Relaxed point defects in BeCaO2 (I-42d)

Each is one defect in a periodic cell, named by the atoms that it adds and removes. Nearby atoms may have rearranged, and its site needn't be the most stable one. Unless it was free, the lattice is the bulk crystal's, which may come from another functional.

One interstitial H atom (Be6Ca6HO12, net moment 1 μB), relaxed in r2SCAN with the lattice free:
25
Lattice="0.0332 4.8233 -0.0954 -4.9813 -4.8551 0.3031 12.0303 11.9482 10.1713" pbc="T T T"
Be -0.289 -0.005 0.261
Ca -2.514 2.008 0.291
O 0.432 1.176 1.138
O -1.055 3.721 1.107
Be -0.352 2.405 1.906
Ca 1.955 4.51 1.88
O -1.789 1.656 2.482
O 0.707 2.991 3.032
Be 2.211 7.018 3.379
Ca -0.502 0.102 3.577
O 1.624 5.702 4.16
O 2.99 3.3 4.398
Ca 5.17 7.385 4.966
Be 2.432 4.672 5.132
O 3.894 5.462 5.522
O 6.42 9.038 6.068
Be 4.969 5.011 6.662
Ca 2.788 7.165 6.653
O 5.649 6.419 7.251
O 4.286 8.783 7.652
Be 5.077 7.51 8.256
Ca 7.017 9.634 8.347
O 10.94 12.696 9.21
H 8.504 11.395 9.287
O 8.087 10.913 10.091
